Relaxed surfaces of FeB (Cmcm)

Miller indices refer to the conventional cell with roughly a = 2.9 Å, b = 7.5 Å, c = 3.0 Å. A slab's termination, or an adsorbate's site, needn't be the most stable one. Unless it was free, the lattice is the bulk crystal's, which may come from another functional.

A (010) slab (6 B and 6 Fe atoms, net moment 9.8 μB), relaxed in RPBE:
12
Lattice="2.9235 0 0 0 2.9572 0 0 0 23.9247" pbc="T T F"
Fe 0 0.739 7.153
B 1.462 2.218 7.553
B 1.462 0.739 8.633
Fe 0 2.218 9.263
Fe 1.462 0.739 10.856
B 0 2.218 11.448
B 0 0.739 12.477
Fe 1.462 2.218 13.068
Fe 0 0.739 14.661
B 1.462 2.218 15.291
B 1.462 0.739 16.371
Fe 0 2.218 16.772

A (010) slab with O added as an adsorbate (30 B, 30 Fe and 1 O atoms, net moment 48.9 μB), relaxed in RPBE with the first 30 atoms held:
61
Lattice="-5.847 2.9572 0 -2.9235 -5.9143 0 0 0 23.9247" pbc="T T F"
Fe -2.924 -5.175 5.903
Fe -5.847 -2.218 5.903
Fe -2.924 -2.218 5.903
Fe -5.847 0.739 5.903
Fe -2.924 0.739 5.903
B -4.385 -3.696 6.303
B -7.309 -0.739 6.303
B -4.385 -0.739 6.303
B -1.462 -0.739 6.303
B -4.385 2.218 6.303
B -7.309 -2.218 7.383
B -4.385 -2.218 7.383
B -1.462 -2.218 7.383
B -4.385 0.739 7.383
B -1.462 0.739 7.383
Fe -5.847 -3.696 8.013
Fe -2.924 -3.696 8.013
Fe -5.847 -0.739 8.013
Fe -2.924 -0.739 8.013
Fe -5.847 2.218 8.013
Fe -7.309 -2.218 9.606
Fe -4.385 -2.218 9.606
Fe -1.462 -2.218 9.606
Fe -4.385 0.739 9.606
Fe -1.462 0.739 9.606
B -5.847 -3.696 10.198
B -2.924 -3.696 10.198
B -5.847 -0.739 10.198
B -2.924 -0.739 10.198
B -5.847 2.218 10.198
B -2.922 -5.176 11.228
B -5.848 -2.218 11.219
B -2.925 -2.217 11.231
B -5.848 0.739 11.232
B -2.923 0.739 11.226
Fe -4.385 -3.697 11.814
Fe -7.307 -0.742 11.82
Fe -4.385 -0.737 11.817
Fe -1.463 -0.74 11.818
Fe -4.389 2.218 11.819
Fe -2.916 -5.171 13.419
Fe -2.914 -2.251 13.419
Fe -5.859 -2.223 13.394
Fe -5.843 0.74 13.434
Fe -2.936 0.774 13.41
B -4.378 -3.69 14.038
B -7.324 -3.65 14.048
B -7.305 -0.788 14.045
B -4.38 -0.738 14.022
B -1.459 -0.748 14.035
B -1.488 0.747 15.033
B -4.386 -2.223 15.084
B -1.439 -2.237 15.098
B -4.391 0.751 15.096
Fe -5.882 -3.648 15.529
Fe -5.862 -0.802 15.529
Fe -2.925 -0.736 15.502
Fe -2.9 -3.669 15.569
Fe -5.845 2.204 15.572
B -7.167 -2.218 16.421
O -8.328 -2.208 17.046

A (010) slab (30 B and 30 Fe atoms, net moment 48.8 μB), relaxed in RPBE with the first 30 atoms held:
60
Lattice="-5.847 2.9572 0 -2.9235 -5.9143 0 0 0 23.9247" pbc="T T F"
Fe -2.924 -5.175 5.903
Fe -5.847 -2.218 5.903
Fe -2.924 -2.218 5.903
Fe -5.847 0.739 5.903
Fe -2.924 0.739 5.903
B -4.385 -3.696 6.303
B -7.309 -0.739 6.303
B -4.385 -0.739 6.303
B -1.462 -0.739 6.303
B -4.385 2.218 6.303
B -7.309 -2.218 7.383
B -4.385 -2.218 7.383
B -1.462 -2.218 7.383
B -4.385 0.739 7.383
B -1.462 0.739 7.383
Fe -5.847 -3.696 8.013
Fe -2.924 -3.696 8.013
Fe -5.847 -0.739 8.013
Fe -2.924 -0.739 8.013
Fe -5.847 2.218 8.013
Fe -7.309 -2.218 9.606
Fe -4.385 -2.218 9.606
Fe -1.462 -2.218 9.606
Fe -4.385 0.739 9.606
Fe -1.462 0.739 9.606
B -5.847 -3.696 10.198
B -2.924 -3.696 10.198
B -5.847 -0.739 10.198
B -2.924 -0.739 10.198
B -5.847 2.218 10.198
B -2.923 -5.175 11.228
B -5.847 -2.218 11.228
B -2.923 -2.218 11.227
B -5.847 0.739 11.227
B -2.924 0.739 11.227
Fe -4.385 -3.696 11.819
Fe -7.309 -0.738 11.818
Fe -4.385 -0.739 11.818
Fe -1.462 -0.74 11.818
Fe -4.385 2.217 11.818
Fe -2.923 -5.175 13.412
Fe -5.848 -2.218 13.412
Fe -2.923 -2.218 13.413
Fe -5.847 0.739 13.413
Fe -2.923 0.74 13.413
B -4.385 -3.696 14.042
B -7.309 -0.739 14.042
B -4.385 -0.74 14.042
B -1.462 -0.739 14.042
B -4.385 2.218 14.042
B -7.308 -2.218 15.123
B -4.385 -2.218 15.122
B -1.461 -2.218 15.123
B -4.385 0.739 15.123
B -1.461 0.739 15.122
Fe -5.847 -3.696 15.523
Fe -2.923 -3.697 15.523
Fe -5.847 -0.74 15.524
Fe -2.923 -0.739 15.523
Fe -5.847 2.218 15.523
